Relaxed structures from a DFT study of the 180° domain wall on (11-20) in wurtzite CdS

They can include metastable forms and reference structures, such as a clean host or a free molecule. Learned potentials proposed many of the starting structures, and made any amorphous part.

The unit cell (CdS), relaxed in r2SCAN+rVV10:
{"group": "P6_3mc", "cell": {"a": 4.268, "c": 6.525}, "sites": [["Cd", "2b", "1/3", "2/3", 0.054], ["S", "2b", "1/3", "2/3", 0.446]]}

The unit cell (CdS), relaxed in LDA:
{"group": "P6_3mc", "cell": {"a": 4.196, "c": 6.442}, "sites": [["Cd", "2b", "1/3", "2/3", 0.0548], ["S", "2b", "1/3", "2/3", 0.4452]]}

The unit cell (CdS), relaxed in HSE06:
{"group": "P6_3mc", "cell": {"a": 4.296, "c": 6.589}, "sites": [["Cd", "2b", "1/3", "2/3", 0.0552], ["S", "2b", "1/3", "2/3", 0.4448]]}

The unit cell (CdS), relaxed in r2SCAN:
{"group": "P6_3mc", "cell": {"a": 4.288, "c": 6.567}, "sites": [["Cd", "2b", "1/3", "2/3", 0.0546], ["S", "2b", "1/3", "2/3", 0.4454]]}

The unit cell (CdS), relaxed in PBEsol:
{"group": "P6_3mc", "cell": {"a": 4.248, "c": 6.515}, "sites": [["Cd", "2b", "1/3", "2/3", 0.0548], ["S", "2b", "1/3", "2/3", 0.4452]]}
